Relaxed structures: P63mc InN(0001)A on P-3m1 SnS2(0001)

4 cells of InN(0001)A on 4 of SnS2(0001), with [1-210] along [11-20]; the film is strained by +3.5% and +3.5% in the plane and −2.9% along its normal. The learned potential PET-MAD placed the film on the substrate, for up to three pairs of terminations. DFT then relaxed up to 6 Å on each side of the interface, with the rest of the substrate held and the rest of the film rigid, and the same atoms of each slab alone.

The interface (32 In, 32 N, 32 S and 16 Sn atoms), relaxed in r2SCAN+rVV10:
112
Lattice="7.3279 0 0 -3.6639 6.3461 0 0 0 56" pbc="T T F"
S 1.834 1.06 6.504
S 5.498 1.06 6.504
S 0.002 4.234 6.504
S 3.666 4.234 6.504
Sn 0.002 0.003 7.969
Sn 3.666 0.003 7.969
Sn -1.83 3.176 7.969
Sn 1.834 3.176 7.969
S 0 2.118 9.432
S 3.664 2.118 9.432
S -1.832 5.291 9.432
S 1.832 5.291 9.432
S 1.832 1.058 12.429
S 5.496 1.058 12.429
S 0 4.231 12.429
S 3.664 4.231 12.429
Sn 0 0 13.893
Sn 3.664 0 13.893
Sn -1.832 3.173 13.893
Sn 1.832 3.173 13.893
S 0 2.115 15.357
S 3.664 2.115 15.357
S -1.832 5.288 15.357
S 1.832 5.288 15.357
S 1.832 1.058 18.357
S 5.496 1.058 18.357
S 0 4.231 18.357
S 3.664 4.231 18.357
Sn 0 0 19.821
Sn 3.664 0 19.821
Sn -1.832 3.173 19.821
Sn 1.832 3.173 19.821
S 0 2.115 21.285
S 3.664 2.115 21.285
S -1.832 5.288 21.285
S 1.832 5.288 21.285
S 1.881 1.022 24.111
S 3.705 4.2 24.24
S 5.545 1.207 24.323
S -0.11 4.104 24.323
Sn 1.847 3.126 25.55
Sn 0.042 0.001 25.551
Sn 0.036 6.318 25.664
Sn 5.421 3.21 25.92
S 3.578 2.129 27.246
S 1.89 5.248 27.231
S -1.894 5.347 27.245
S 0.518 1.81 27.257
N -0.831 2.591 27.6
In 2.811 2.593 29.746
In -2.678 5.78 29.746
In 1.015 5.754 29.692
In -0.916 2.638 29.766
N 2.845 0.467 30.258
N 6.489 0.497 30.261
N 0.977 3.642 30.262
N 4.603 3.683 30.319
In 2.84 0.47 32.471
In 6.492 0.481 32.47
In 0.992 3.647 32.47
In 4.645 3.659 32.506
N -0.843 2.596 33.021
N 2.819 2.584 33.025
N -2.666 5.777 33.025
N 1.003 5.761 33.023
In -0.838 2.594 35.221
In 2.826 2.594 35.221
In -2.67 5.767 35.221
In 0.994 5.767 35.221
N 2.826 0.478 35.822
N 6.49 0.478 35.822
N 0.994 3.651 35.822
N 4.658 3.651 35.822
In 2.825 0.479 37.999
In 6.489 0.479 37.999
In 0.993 3.652 37.999
In 4.657 3.652 37.999
N -0.839 2.594 38.602
N 2.825 2.594 38.602
N -2.671 5.767 38.602
N 0.993 5.767 38.602
In -0.838 2.594 40.779
In 2.826 2.594 40.779
In -2.67 5.767 40.779
In 0.994 5.767 40.779
N 2.826 0.478 41.38
N 6.49 0.478 41.38
N 0.994 3.651 41.38
N 4.658 3.651 41.38
In 2.825 0.479 43.557
In 6.489 0.479 43.557
In 0.993 3.652 43.557
In 4.657 3.652 43.557
N -0.839 2.594 44.159
N 2.825 2.594 44.159
N -2.671 5.767 44.159
N 0.993 5.767 44.159
In -0.837 2.591 46.307
In 2.826 2.563 46.337
In -2.644 5.78 46.338
In 0.968 5.78 46.334
N 2.827 0.478 46.883
N 6.488 0.502 46.92
N 0.971 3.639 46.921
N 4.681 3.637 46.92
In 6.491 0.212 49.067
In 2.827 0.477 49.101
In 1.221 3.785 49.066
In 4.438 3.774 49.067
N 2.825 2.557 49.538
N -2.636 5.778 49.535
N 0.962 5.784 49.553

The strained slab of P63mc InN(0001)A alone (32 In and 32 N atoms), relaxed in r2SCAN+rVV10:
64
Lattice="7.3279 0 0 -3.6639 6.3461 0 0 0 34.56" pbc="T T F"
N 4.684 1.519 6.684
In -0.991 2.474 7.803
In 3.032 2.474 7.803
In 1.02 5.957 7.803
N 1.021 3.634 8.225
In -2.644 5.751 8.426
N 2.816 0.441 8.651
N 6.553 0.441 8.651
N 4.685 3.678 8.652
In 1.02 3.635 10.519
In 2.879 0.477 10.808
In 6.489 0.477 10.808
In 4.684 3.604 10.808
N -0.777 2.597 11.318
N 2.817 2.598 11.318
N 1.02 5.709 11.318
N -2.644 5.75 11.326
In -0.812 2.576 13.501
In 2.852 2.576 13.501
In -2.644 5.749 13.501
In 1.02 5.749 13.501
N 2.852 0.461 14.102
N 6.515 0.461 14.102
N 1.02 3.634 14.102
N 4.684 3.634 14.102
In 2.851 0.462 16.279
In 6.515 0.462 16.279
In 1.019 3.635 16.279
In 4.683 3.635 16.279
N -0.813 2.577 16.881
N 2.851 2.577 16.881
N -2.645 5.75 16.881
N 1.019 5.75 16.881
In -0.812 2.576 19.058
In 2.852 2.576 19.058
In -2.644 5.749 19.058
In 1.02 5.749 19.058
N 2.852 0.461 19.659
N 6.515 0.461 19.659
N 1.02 3.634 19.659
N 4.684 3.634 19.659
In 2.851 0.462 21.837
In 6.515 0.462 21.837
In 1.019 3.635 21.837
In 4.683 3.635 21.837
N -0.813 2.577 22.439
N 2.851 2.577 22.439
N -2.645 5.75 22.439
N 1.019 5.75 22.439
In 2.852 2.546 24.616
In -0.811 2.574 24.586
In -2.618 5.762 24.617
In 0.994 5.763 24.613
N 2.853 0.46 25.163
N 6.514 0.484 25.2
N 0.997 3.622 25.2
N 4.707 3.619 25.199
In 6.517 0.194 27.347
In 1.247 3.767 27.346
In 4.464 3.757 27.347
In 2.853 0.459 27.38
N 2.851 2.54 27.818
N -2.61 5.761 27.814
N 0.988 5.767 27.832

The interface (32 In, 32 N, 32 S and 16 Sn atoms), relaxed in r2SCAN+rVV10:
112
Lattice="7.3279 0 0 -3.6639 6.3461 0 0 0 60.48" pbc="T T F"
S 1.834 1.06 7.549
S 5.498 1.06 7.549
S 0.002 4.234 7.549
S 3.666 4.234 7.549
Sn 0.002 0.003 9.013
Sn 3.666 0.003 9.013
Sn -1.83 3.176 9.013
Sn 1.834 3.176 9.013
S 0 2.118 10.476
S 3.664 2.118 10.476
S -1.832 5.291 10.476
S 1.832 5.291 10.476
S 1.832 1.058 13.473
S 5.496 1.058 13.473
S 0 4.231 13.473
S 3.664 4.231 13.473
Sn 0 0 14.937
Sn 3.664 0 14.937
Sn -1.832 3.173 14.937
Sn 1.832 3.173 14.937
S 0 2.115 16.401
S 3.664 2.115 16.401
S -1.832 5.288 16.401
S 1.832 5.288 16.401
S 1.832 1.058 19.401
S 5.496 1.058 19.401
S 0 4.231 19.401
S 3.664 4.231 19.401
Sn 0 0 20.865
Sn 3.664 0 20.865
Sn -1.832 3.173 20.865
Sn 1.832 3.173 20.865
S 0 2.115 22.329
S 3.664 2.115 22.329
S -1.832 5.288 22.329
S 1.832 5.288 22.329
S 1.835 1.043 25.275
S 5.506 1.042 25.274
S 0.008 4.212 25.274
S 3.668 4.217 25.334
Sn -1.793 3.138 26.75
Sn 0.008 6.329 26.699
Sn 0.008 0.017 26.751
Sn 1.81 3.138 26.75
S 3.673 2.092 28.223
S -1.819 5.273 28.223
S 1.839 5.271 28.223
S 0.013 2.095 28.267
In 3.676 2.068 30.978
In -1.806 5.262 30.978
In 1.833 5.263 30.978
N 1.942 0.968 31.392
N 5.412 0.969 31.391
N 3.677 4.197 31.367
N 0.013 4.309 31.39
In 1.816 1.039 33.531
In 5.538 1.04 33.531
In 0.013 4.162 33.53
In 3.677 4.196 33.623
N 3.677 2.083 34.137
N -1.821 5.252 34.137
N 1.847 5.252 34.137
N 0.013 2.08 34.172
In 0.013 2.08 36.326
In 3.677 2.08 36.326
In -1.819 5.253 36.326
In 1.845 5.253 36.326
N 1.845 1.023 36.928
N 5.509 1.023 36.928
N 0.013 4.196 36.928
N 3.677 4.196 36.928
In 1.846 1.022 39.106
In 5.51 1.022 39.106
In 0.014 4.195 39.106
In 3.677 4.195 39.106
N 0.014 2.079 39.707
N 3.678 2.079 39.707
N -1.818 5.253 39.707
N 1.846 5.253 39.707
In 0.013 2.08 41.884
In 3.677 2.08 41.884
In -1.819 5.253 41.884
In 1.845 5.253 41.884
N 1.845 1.023 42.486
N 5.509 1.023 42.486
N 0.013 4.196 42.486
N 3.677 4.196 42.486
In 1.846 1.022 44.663
In 5.51 1.022 44.663
In 0.014 4.195 44.663
In 3.677 4.195 44.663
N 0.014 2.079 45.264
N 3.678 2.079 45.264
N -1.818 5.253 45.264
N 1.846 5.253 45.264
In 0.014 2.079 47.414
In 3.679 2.08 47.477
In -1.819 5.25 47.475
In 1.848 5.25 47.477
N 1.826 1.031 47.946
N 5.53 1.032 47.948
N 0.013 4.172 47.948
N 3.678 4.194 47.928
In 1.864 1.009 50.145
In 5.496 1.011 50.148
In 0.015 4.211 50.148
In 3.679 4.193 50.165
N 3.679 2.084 50.407
N -1.822 5.246 50.413
N 1.852 5.247 50.409
N 0.016 2.077 50.775
In 0.034 2.076 52.955

The strained slab of P63mc InN(0001)A alone (32 In and 32 N atoms), relaxed in r2SCAN+rVV10:
64
Lattice="7.3279 0 0 -3.6639 6.3461 0 0 0 35.84" pbc="T T F"
In 3.677 2.037 6.992
In -1.784 5.271 6.991
In 1.814 5.269 6.991
N 3.679 4.191 7.238
N 1.892 0.993 7.252
N 5.462 0.991 7.253
N 0.014 4.25 7.252
In 1.802 1.043 9.41
In 5.553 1.043 9.411
In 0.014 4.141 9.41
In 3.678 4.191 9.53
N 3.678 2.076 10.007
N -1.818 5.249 10.007
N 1.846 5.248 10.007
N 0.014 2.076 10.062
In 0.014 2.074 12.207
In 3.678 2.074 12.207
In -1.818 5.247 12.207
In 1.846 5.247 12.207
N 1.845 1.017 12.81
N 5.51 1.017 12.81
N 0.014 4.19 12.81
N 3.678 4.19 12.81
In 1.846 1.016 14.987
In 5.51 1.016 14.987
In 0.014 4.189 14.987
In 3.678 4.189 14.987
N 0.014 2.073 15.588
N 3.678 2.073 15.588
N -1.818 5.247 15.588
N 1.846 5.247 15.588
In 0.014 2.074 17.765
In 3.678 2.074 17.765
In -1.818 5.247 17.765
In 1.846 5.247 17.765
N 1.845 1.017 18.367
N 5.51 1.017 18.367
N 0.014 4.19 18.367
N 3.678 4.19 18.367
In 1.846 1.016 20.545
In 5.51 1.016 20.545
In 0.014 4.189 20.545
In 3.678 4.189 20.545
N 0.014 2.073 21.146
N 3.678 2.073 21.146
N -1.818 5.247 21.146
N 1.846 5.247 21.146
In 0.015 2.073 23.295
In 3.679 2.075 23.359
In -1.819 5.244 23.356
In 1.849 5.244 23.358
N 1.826 1.025 23.827
N 5.531 1.026 23.829
N 0.014 4.166 23.83
N 3.679 4.188 23.809
In 1.864 1.003 26.026
In 5.496 1.005 26.029
In 0.015 4.205 26.029
In 3.68 4.187 26.046
N 3.679 2.078 26.288
N -1.822 5.24 26.294
N 1.852 5.241 26.29
N 0.017 2.071 26.656
In 0.034 2.07 28.836
